Relaxed point defects in OsRuSi3 (Pbcn)

Each is one defect in a periodic cell, named by the atoms that it adds and removes. Nearby atoms may have rearranged, and its site needn't be the most stable one. Unless it was free, the lattice is the bulk crystal's, which may come from another functional.

Si in place of one Os atom (Os15Ru16Si49, charge +2, atomic moments summing to 1.5 μB), loosely relaxed in r2SCAN:
80
Lattice="0 8.9355 -5.5682 0 8.9355 5.5682 11.1425 0 0" pbc="T T T"
Si 1.97 8.316 -5.1
Ru 5.608 9.611 -4.206
Ru 0.036 9.357 -4.108
Os 8.428 10.628 -4.07
Si 4.349 7.766 -3.423
Si 1.197 12.096 -3.37
Si 9.14 8.371 -3.283
Si 0.826 7.144 -3.128
Si 4.641 11.516 -3.054
Si 6.412 6.263 -2.43
Si 1.918 9.587 -2.406
Si 10.271 10.746 -2.377
Si 3.504 13.925 -2.336
Si 3.512 5.026 -2.203
Si 9.648 5.353 -2.198
Si 7.081 9.8 -2.192
Os 2.759 7.349 -1.501
Os 2.774 11.739 -1.46
Ru 0.03 3.82 -1.368
Ru 5.56 4.01 -1.413
Ru 5.572 8.218 -1.39
Ru 11.131 8.563 -1.367
Ru 5.533 13.045 -1.383
Os 2.886 2.745 -1.331
Os 8.333 2.802 -1.303
Os 8.394 7.253 -1.311
Os 8.284 11.71 -1.292
Ru 11.105 12.701 -1.347
Si 1.289 5.655 -0.578
Si 3.971 9.744 -0.609
Si 1.508 14.229 -0.588
Si 7.559 5.015 -0.495
Si 7.555 13.956 -0.501
Si 9.139 9.477 -0.443
Si 4.705 15.204 -0.403
Si 0.784 1.859 -0.332
Si 4.718 6.295 -0.282
Si 0.806 10.773 -0.263
Si 10.293 7.098 0.35
Si 6.396 11.524 0.279
Si 10.318 16.03 0.322
Si 6.483 2.726 0.461
Si 1.975 8.408 0.498
Si 3.545 12.86 0.477
Si 9.618 3.62 0.61
Si 7.024 8.026 0.588
Si 9.634 12.537 0.608
Si 6.982 16.848 0.583
Si 3.385 1.201 0.749
Si 3.236 3.931 0.694
Os 2.82 6.226 1.297
Os 2.826 15.047 1.343
Ru 5.485 4.75 1.394
Ru 0.001 5.155 1.423
Ru 11.126 9.288 1.42
Ru 5.56 9.631 1.4
Os 2.742 10.613 1.365
Ru 5.565 13.798 1.386
Ru 0.001 14.114 1.414
Os 8.28 6.124 1.473
Os 8.402 10.623 1.49
Os 8.309 15.057 1.463
Si 4.022 8.11 2.245
Si 9.166 8.355 2.283
Si 4.767 11.661 2.284
Si 1.508 12.526 2.259
Si 7.541 12.822 2.302
Si 7.545 3.941 2.37
Si 0.822 7.119 2.475
Si 6.364 6.292 3.073
Si 10.338 10.794 3.127
Si 9.721 5.442 3.387
Si 2.091 9.481 3.381
Si 7.244 9.655 3.364
Os 2.702 7.184 4.092
Os 8.391 7.287 4.248
Ru 5.583 8.248 4.162
Ru 0.01 8.604 4.221
Si 4.973 10.467 4.519
Si 9.155 9.505 5.126

Si in place of one Os atom (Os15Ru16Si49, charge +4), loosely relaxed in r2SCAN:
80
Lattice="0 8.9355 -5.5682 0 8.9355 5.5682 11.1425 0 0" pbc="T T T"
Si 7.062 8.105 -4.966
Ru 5.409 9.648 -4.177
Ru 0.232 9.408 -4.136
Os 8.413 10.584 -4.098
Si 4.295 7.746 -3.376
Si 9.278 8.371 -3.282
Si 1.599 12.56 -3.307
Si 0.816 7.074 -3.065
Si 4.688 11.526 -2.95
Si 6.411 6.287 -2.435
Si 10.331 10.779 -2.437
Si 1.972 9.562 -2.251
Si 3.612 13.935 -2.308
Si 3.525 5.02 -2.219
Si 9.629 5.35 -2.21
Si 7.113 9.765 -2.198
Si 9.618 14.241 -2.213
Os 2.74 7.313 -1.467
Os 2.843 2.742 -1.426
Ru 0.006 3.799 -1.395
Ru 5.54 4.035 -1.376
Ru 5.562 8.232 -1.39
Ru 11.134 8.568 -1.391
Os 2.817 11.758 -1.376
Ru 11.132 12.691 -1.361
Ru 5.586 13.039 -1.353
Os 8.305 2.796 -1.312
Os 8.395 7.267 -1.324
Os 8.315 11.725 -1.316
Si 4.674 1.382 -0.836
Si 1.3 5.58 -0.589
Si 4.026 9.777 -0.564
Si 1.624 14.114 -0.577
Si 0.731 1.788 -0.523
Si 7.554 5.018 -0.496
Si 9.15 9.492 -0.48
Si 7.557 13.974 -0.462
Si 4.75 15.213 -0.353
Si 4.736 6.32 -0.27
Si 0.807 10.784 -0.24
Si 10.299 15.833 0.136
Si 10.286 7.098 0.345
Si 6.406 11.521 0.291
Si 6.435 2.687 0.424
Si 3.479 4.029 0.439
Si 1.766 16.99 0.392
Si 1.984 8.389 0.518
Si 3.599 12.831 0.54
Si 9.64 3.581 0.584
Si 7.049 8.033 0.58
Si 9.661 12.506 0.584
Si 2.773 1.746 0.978
Os 2.807 6.153 1.321
Ru 5.511 4.773 1.417
Ru 11.141 5.141 1.405
Ru 11.117 9.265 1.408
Ru 5.572 9.615 1.396
Os 2.747 10.589 1.368
Ru 5.582 13.791 1.417
Ru 11.14 14.093 1.408
Os 2.825 15.02 1.352
Os 8.282 6.12 1.465
Os 8.399 10.614 1.466
Os 8.314 15.123 1.467
Si 4.037 8.083 2.228
Si 1.522 12.533 2.22
Si 7.534 3.916 2.346
Si 9.129 8.358 2.279
Si 7.571 12.842 2.283
Si 4.785 11.607 2.364
Si 0.8 7.082 2.471
Si 10.297 10.832 3.033
Si 6.382 6.304 3.098
Si 2.092 9.432 3.348
Si 7.126 9.749 3.361
Os 2.735 7.172 4.089
Os 8.378 7.271 4.24
Ru 5.559 8.252 4.189
Ru 11.136 8.553 4.212
Si 9.135 9.502 5.06

Si in place of one Os atom (Os15Ru16Si49, charge -2), relaxed in r2SCAN:
80
Lattice="0 8.9355 -5.5682 0 8.9355 5.5682 11.1425 0 0" pbc="T T T"
Si 1.976 8.368 -5.113
Ru 0.038 9.349 -4.184
Si 3.37 10.081 -4.153
Ru 5.695 9.581 -4.121
Os 8.457 10.647 -4.089
Si 1.407 12.377 -3.393
Si 4.222 7.916 -3.33
Si 9.166 8.386 -3.309
Si 0.858 7.139 -3.112
Si 4.749 11.592 -3.065
Si 10.328 10.795 -2.456
Si 6.412 6.279 -2.431
Si 2.005 9.561 -2.363
Si 3.559 5.037 -2.283
Si 3.551 13.944 -2.34
Si 9.706 5.437 -2.205
Si 7.148 9.755 -2.19
Os 2.808 2.837 -1.523
Os 2.734 7.261 -1.466
Ru 11.129 3.805 -1.406
Ru 5.593 4.116 -1.425
Ru 5.587 8.222 -1.352
Ru 0.008 8.619 -1.402
Os 2.795 11.796 -1.407
Ru 11.128 12.725 -1.365
Ru 5.568 13.073 -1.379
Os 8.31 2.782 -1.312
Os 8.408 7.291 -1.327
Os 8.303 11.725 -1.31
Si 1.511 5.365 -0.588
Si 4.051 9.833 -0.606
Si 1.596 14.211 -0.596
Si 7.575 5.015 -0.508
Si 9.168 9.514 -0.47
Si 7.584 13.966 -0.516
Si 4.734 15.22 -0.366
Si 4.711 6.25 -0.321
Si 0.818 10.778 -0.316
Si 0.913 2.066 -0.124
Si 6.39 2.612 0.331
Si 10.312 7.129 0.322
Si 6.406 11.581 0.319
Si 10.33 16.052 0.306
Si 1.98 8.39 0.472
Si 3.582 12.861 0.531
Si 9.624 3.637 0.578
Si 7.027 8.024 0.595
Si 9.638 12.558 0.591
Si 6.972 16.828 0.555
Si 3.263 3.664 0.668
Os 2.807 6.183 1.308
Os 2.733 10.613 1.31
Os 2.864 15.111 1.314
Ru 5.486 4.742 1.385
Ru 11.118 5.215 1.395
Ru 11.13 9.303 1.388
Ru 5.575 9.649 1.391
Ru 5.589 13.784 1.379
Ru 0.016 14.132 1.388
Os 8.271 6.137 1.454
Os 8.416 10.633 1.477
Os 8.329 15.052 1.457
Si 4.053 8.075 2.167
Si 1.436 12.482 2.185
Si 7.529 3.9 2.298
Si 9.14 8.388 2.287
Si 7.559 12.844 2.314
Si 0.823 7.117 2.466
Si 4.754 11.587 2.451
Si 6.376 6.267 3.066
Si 10.327 10.753 3.165
Si 1.92 9.568 3.276
Si 9.694 5.409 3.358
Si 7.086 9.806 3.367
Os 2.744 7.276 4.081
Ru 5.579 8.219 4.13
Os 8.399 7.264 4.233
Ru 11.131 8.581 4.16
Si 3.936 9.696 4.793
Si 9.148 9.492 5.103

Si in place of one Os atom (Os15Ru16Si49, charge -4), loosely relaxed in r2SCAN:
80
Lattice="0 8.9355 -5.5682 0 8.9355 5.5682 11.1425 0 0" pbc="T T T"
Si 1.95 8.324 -5.11
Ru 11.092 9.269 -4.246
Ru 5.602 9.619 -4.154
Si 3.182 10.101 -4.173
Os 8.408 10.628 -4.102
Si 4.051 8 -3.361
Si 9.119 8.368 -3.302
Si 4.666 11.669 -3.181
Si 0.826 7.114 -3.137
Si 6.39 6.284 -2.459
Si 10.347 10.798 -2.532
Si 3.559 5.022 -2.277
Si 2.01 9.561 -2.319
Si 3.598 13.999 -2.292
Si 9.703 5.373 -2.203
Si 7.057 9.811 -2.216
Os 2.824 2.835 -1.503
Os 2.727 7.229 -1.461
Ru 0.001 3.752 -1.356
Ru 5.582 4.102 -1.423
Ru 5.567 8.234 -1.384
Ru 0.021 8.602 -1.422
Os 2.793 11.799 -1.395
Ru 11.123 12.714 -1.395
Ru 5.571 13.055 -1.398
Os 8.312 2.76 -1.313
Os 8.406 7.25 -1.333
Os 8.29 11.697 -1.32
Si 1.521 5.333 -0.606
Si 4.078 9.872 -0.61
Si 1.578 14.193 -0.594
Si 7.554 5.014 -0.498
Si 9.163 9.494 -0.506
Si 7.593 13.944 -0.531
Si 4.726 6.289 -0.33
Si 0.814 10.771 -0.333
Si 4.731 15.227 -0.321
Si 1.107 2.299 0.308
Si 6.385 2.62 0.317
Si 10.323 7.111 0.292
Si 6.405 11.566 0.32
Si 10.31 16.026 0.327
Si 1.975 8.377 0.451
Si 3.572 12.831 0.541
Si 9.592 3.643 0.58
Si 3.523 3.805 0.563
Si 7.024 8.001 0.575
Si 9.66 12.49 0.567
Si 6.992 16.899 0.573
Os 2.823 6.152 1.307
Os 2.735 10.572 1.327
Os 2.833 15.041 1.323
Ru 5.597 4.869 1.36
Ru 11.141 5.198 1.373
Ru 11.126 9.289 1.357
Ru 5.577 9.63 1.392
Ru 5.579 13.744 1.38
Ru 11.135 14.081 1.39
Os 8.319 6.14 1.451
Os 8.417 10.603 1.469
Os 8.298 15.04 1.454
Si 1.649 3.674 2.188
Si 3.97 8.15 2.195
Si 1.439 12.46 2.216
Si 7.556 3.909 2.302
Si 9.158 8.363 2.279
Si 7.567 12.82 2.307
Si 0.838 7.113 2.414
Si 4.753 11.556 2.462
Si 6.385 6.297 3.085
Si 10.36 10.702 3.196
Si 9.783 5.495 3.357
Si 1.867 9.605 3.351
Si 7.132 9.737 3.371
Os 2.726 7.245 4.087
Ru 11.104 8.483 4.094
Os 8.375 7.261 4.235
Ru 5.56 8.221 4.16
Si 3.905 9.688 4.844
Si 9.206 9.481 5.116

Si in place of one Os atom (Os15Ru16Si49, charge +3, atomic moments summing to 0.8 μB), loosely relaxed in r2SCAN:
80
Lattice="0 8.9355 -5.5682 0 8.9355 5.5682 11.1425 0 0" pbc="T T T"
Si 1.972 8.34 -5.076
Ru 5.594 9.626 -4.209
Ru 0.058 9.388 -4.083
Os 8.431 10.625 -4.066
Si 4.35 7.769 -3.421
Si 9.144 8.374 -3.268
Si 1.101 11.975 -3.332
Si 0.818 7.136 -3.106
Si 4.62 11.535 -3.082
Si 6.414 6.271 -2.432
Si 1.88 9.561 -2.335
Si 10.242 10.727 -2.335
Si 3.471 13.91 -2.333
Si 3.53 5.042 -2.223
Si 9.628 5.331 -2.19
Si 7.062 9.821 -2.197
Os 2.754 7.343 -1.496
Os 2.76 11.714 -1.485
Os 2.884 2.754 -1.363
Ru 0.029 3.814 -1.37
Ru 5.554 4.008 -1.417
Ru 5.572 8.228 -1.392
Ru 5.523 13.047 -1.389
Os 8.333 2.806 -1.302
Os 8.392 7.243 -1.303
Ru 11.112 8.555 -1.348
Os 8.275 11.711 -1.282
Ru 11.093 12.704 -1.33
Si 1.332 5.602 -0.573
Si 3.978 9.749 -0.606
Si 1.466 14.272 -0.579
Si 7.546 5.018 -0.483
Si 7.543 13.958 -0.495
Si 0.778 1.842 -0.371
Si 9.118 9.462 -0.431
Si 4.698 15.198 -0.414
Si 4.733 6.33 -0.265
Si 0.79 10.786 -0.229
Si 10.309 7.063 0.349
Si 6.389 11.516 0.27
Si 10.315 16.035 0.337
Si 3.533 12.869 0.45
Si 6.493 2.728 0.463
Si 1.98 8.402 0.503
Si 3.414 1.243 0.635
Si 9.611 3.622 0.611
Si 3.391 3.985 0.591
Si 7.034 8.026 0.593
Si 9.613 12.553 0.619
Si 6.97 16.849 0.595
Os 2.842 6.216 1.301
Os 2.818 15.058 1.339
Ru 5.537 4.776 1.384
Ru 0.034 5.102 1.432
Ru 11.135 9.276 1.436
Ru 5.559 9.631 1.408
Os 2.739 10.616 1.354
Ru 5.557 13.807 1.385
Ru 11.137 14.118 1.421
Os 8.309 6.115 1.481
Os 8.399 10.619 1.495
Os 8.308 15.06 1.467
Si 1.517 12.546 2.248
Si 4.03 8.103 2.251
Si 9.18 8.343 2.286
Si 4.757 11.677 2.257
Si 7.531 12.821 2.302
Si 7.565 3.94 2.376
Si 0.831 7.102 2.474
Si 6.373 6.299 3.083
Si 10.332 10.801 3.114
Si 9.732 5.453 3.396
Si 2.074 9.476 3.356
Si 7.265 9.631 3.366
Os 2.697 7.201 4.101
Ru 5.581 8.25 4.171
Ru 0.005 8.598 4.236
Os 8.386 7.293 4.255
Si 5.019 10.49 4.451
Si 9.151 9.51 5.126

Si in place of one Os atom (Os15Ru16Si49, charge +1, atomic moments summing to 0.7 μB), loosely relaxed in r2SCAN:
80
Lattice="0 8.9355 -5.5682 0 8.9355 5.5682 11.1425 0 0" pbc="T T T"
Si 2.008 8.361 -5.093
Ru 5.599 9.621 -4.209
Ru 0.043 9.36 -4.109
Os 8.426 10.627 -4.074
Si 4.327 7.808 -3.419
Si 1.276 12.094 -3.359
Si 9.145 8.375 -3.278
Si 0.835 7.156 -3.137
Si 4.576 11.529 -3.064
Si 6.411 6.265 -2.437
Si 1.91 9.601 -2.377
Si 10.276 10.759 -2.389
Si 3.5 13.909 -2.324
Si 3.513 5.023 -2.225
Si 9.658 5.362 -2.197
Si 7.057 9.82 -2.198
Os 2.757 7.346 -1.494
Os 2.9 2.755 -1.395
Ru 0.029 3.814 -1.373
Ru 5.575 4.008 -1.431
Ru 5.57 8.216 -1.393
Ru 11.123 8.56 -1.37
Os 2.759 11.741 -1.395
Ru 5.541 13.049 -1.385
Os 8.338 2.798 -1.304
Os 8.396 7.249 -1.311
Os 8.283 11.708 -1.293
Ru 11.102 12.699 -1.335
Si 1.303 5.634 -0.574
Si 3.973 9.746 -0.603
Si 1.533 14.209 -0.575
Si 7.558 5.012 -0.498
Si 9.132 9.476 -0.452
Si 7.553 13.959 -0.502
Si 4.712 15.204 -0.404
Si 0.802 1.857 -0.348
Si 4.713 6.275 -0.295
Si 0.791 10.763 -0.258
Si 6.397 11.529 0.283
Si 10.326 16.032 0.317
Si 10.299 7.09 0.353
Si 6.473 2.73 0.458
Si 1.981 8.397 0.508
Si 3.545 12.872 0.504
Si 9.621 3.619 0.61
Si 7.012 8.003 0.583
Si 9.629 12.55 0.605
Si 6.994 16.87 0.584
Si 3.185 3.862 0.698
Si 3.351 1.324 0.756
Os 2.821 6.203 1.302
Os 2.838 15.079 1.343
Ru 5.476 4.747 1.383
Ru 0.005 5.152 1.426
Ru 11.125 9.278 1.418
Ru 5.566 9.622 1.393
Os 2.741 10.602 1.365
Ru 5.574 13.791 1.381
Ru 0.006 14.118 1.417
Os 8.28 6.119 1.473
Os 8.408 10.625 1.487
Os 8.313 15.061 1.462
Si 4.034 8.09 2.244
Si 1.479 12.494 2.247
Si 9.16 8.353 2.277
Si 4.766 11.647 2.29
Si 7.543 12.822 2.305
Si 7.529 3.941 2.373
Si 0.827 7.107 2.484
Si 6.361 6.278 3.073
Si 10.336 10.784 3.128
Si 9.727 5.436 3.385
Si 2.102 9.474 3.377
Si 7.24 9.664 3.361
Os 2.705 7.186 4.097
Os 8.394 7.286 4.247
Ru 5.592 8.246 4.157
Ru 0.014 8.606 4.217
Si 4.95 10.452 4.539
Si 9.159 9.504 5.123

Si in place of one Os atom (Os15Ru16Si49, charge -1, atomic moments summing to 0.7 μB), loosely relaxed in r2SCAN:
80
Lattice="0 8.9355 -5.5682 0 8.9355 5.5682 11.1425 0 0" pbc="T T T"
Si 1.963 8.373 -5.118
Ru 0.017 9.357 -4.185
Ru 5.638 9.606 -4.128
Si 3.304 10.154 -4.142
Os 8.439 10.645 -4.089
Si 1.383 12.28 -3.375
Si 4.298 7.839 -3.339
Si 9.151 8.392 -3.305
Si 0.854 7.149 -3.119
Si 4.769 11.597 -3.015
Si 10.321 10.797 -2.452
Si 6.424 6.277 -2.418
Si 3.546 5.035 -2.285
Si 2.014 9.56 -2.344
Si 3.546 13.933 -2.334
Si 9.711 5.444 -2.207
Si 7.127 9.781 -2.189
Os 2.814 2.829 -1.522
Os 2.747 7.274 -1.469
Ru 11.129 3.806 -1.41
Ru 5.582 4.12 -1.415
Ru 5.588 8.228 -1.354
Ru 0.016 8.613 -1.396
Os 2.8 11.798 -1.396
Ru 11.126 12.726 -1.355
Ru 5.575 13.081 -1.362
Os 8.304 2.787 -1.315
Os 8.413 7.29 -1.322
Os 8.305 11.73 -1.308
Si 1.498 5.382 -0.591
Si 4.03 9.812 -0.601
Si 1.593 14.215 -0.593
Si 7.574 5.016 -0.5
Si 9.168 9.513 -0.472
Si 7.594 13.974 -0.512
Si 4.739 15.219 -0.374
Si 0.847 1.927 -0.298
Si 4.719 6.253 -0.321
Si 0.819 10.775 -0.311
Si 6.388 2.623 0.327
Si 10.326 7.115 0.328
Si 6.401 11.585 0.326
Si 10.326 16.056 0.311
Si 1.979 8.385 0.473
Si 3.581 12.868 0.543
Si 9.623 3.632 0.578
Si 3.327 3.73 0.622
Si 7.04 8.033 0.596
Si 9.644 12.555 0.593
Si 6.978 16.864 0.559
Os 2.829 6.171 1.307
Os 2.733 10.613 1.311
Os 2.859 15.125 1.312
Ru 5.496 4.749 1.394
Ru 0.002 5.179 1.4
Ru 11.132 9.295 1.394
Ru 5.577 9.65 1.39
Ru 5.583 13.8 1.393
Ru 0.016 14.136 1.39
Os 8.29 6.135 1.457
Os 8.413 10.635 1.473
Os 8.322 15.069 1.461
Si 4.064 8.071 2.166
Si 1.433 12.477 2.185
Si 7.539 3.904 2.299
Si 9.137 8.389 2.283
Si 7.561 12.853 2.31
Si 0.834 7.106 2.465
Si 4.752 11.584 2.457
Si 6.385 6.275 3.072
Si 10.309 10.769 3.136
Si 1.945 9.542 3.254
Si 9.7 5.41 3.363
Si 7.077 9.815 3.364
Os 2.75 7.274 4.078
Ru 5.582 8.222 4.136
Os 8.406 7.271 4.235
Ru 11.135 8.596 4.171
Si 3.933 9.682 4.825
Si 9.137 9.499 5.098

Si in place of one Os atom (Os15Ru16Si49, charge -3, atomic moments summing to 0.7 μB), loosely relaxed in r2SCAN:
80
Lattice="0 8.9355 -5.5682 0 8.9355 5.5682 11.1425 0 0" pbc="T T T"
Si 1.94 8.369 -5.142
Ru 11.11 9.301 -4.237
Si 3.256 10.126 -4.165
Ru 5.628 9.607 -4.143
Os 8.416 10.628 -4.1
Si 4.119 7.972 -3.343
Si 9.136 8.371 -3.3
Si 0.836 7.133 -3.149
Si 4.713 11.641 -3.132
Si 6.394 6.281 -2.456
Si 10.339 10.798 -2.511
Si 3.55 5.018 -2.291
Si 2.017 9.547 -2.335
Si 3.597 13.983 -2.294
Si 9.697 5.387 -2.207
Si 7.079 9.796 -2.205
Os 2.813 2.822 -1.51
Os 2.727 7.234 -1.465
Ru 11.134 3.765 -1.371
Ru 5.575 4.1 -1.418
Ru 5.57 8.226 -1.373
Ru 0.018 8.605 -1.422
Os 2.8 11.793 -1.401
Ru 11.13 12.717 -1.391
Ru 5.575 13.055 -1.386
Os 8.309 2.762 -1.315
Os 8.405 7.257 -1.332
Os 8.294 11.699 -1.315
Si 1.497 5.357 -0.615
Si 4.088 9.872 -0.605
Si 1.575 14.207 -0.588
Si 7.551 5.011 -0.507
Si 9.163 9.496 -0.5
Si 7.597 13.948 -0.527
Si 4.716 6.268 -0.328
Si 0.818 10.766 -0.337
Si 4.739 15.228 -0.325
Si 1.045 2.346 0.275
Si 6.391 2.612 0.316
Si 10.315 7.116 0.294
Si 6.406 11.567 0.328
Si 10.312 16.033 0.324
Si 1.978 8.377 0.451
Si 3.563 12.843 0.545
Si 9.576 3.651 0.577
Si 3.48 3.757 0.569
Si 7.029 8.005 0.582
Si 9.66 12.5 0.575
Si 7.011 16.902 0.564
Os 2.806 6.132 1.308
Os 2.733 10.576 1.32
Os 2.844 15.081 1.317
Ru 5.56 4.82 1.374
Ru 11.126 5.202 1.37
Os 8.302 6.129 1.449
Ru 11.128 9.286 1.36
Ru 5.575 9.628 1.391
Ru 5.577 13.75 1.385
Ru 0.001 14.093 1.389
Os 8.417 10.606 1.471
Os 8.305 15.043 1.454
Si 1.604 3.674 2.21
Si 3.98 8.13 2.184
Si 1.417 12.442 2.208
Si 7.549 3.902 2.306
Si 9.152 8.365 2.277
Si 7.568 12.823 2.305
Si 0.831 7.111 2.421
Si 4.75 11.558 2.46
Si 6.384 6.283 3.081
Si 10.354 10.705 3.192
Si 1.867 9.596 3.332
Si 9.769 5.483 3.359
Si 7.126 9.745 3.37
Os 2.733 7.244 4.079
Ru 5.566 8.215 4.148
Ru 11.11 8.49 4.104
Os 8.381 7.26 4.232
Si 3.911 9.677 4.824
Si 9.207 9.485 5.116
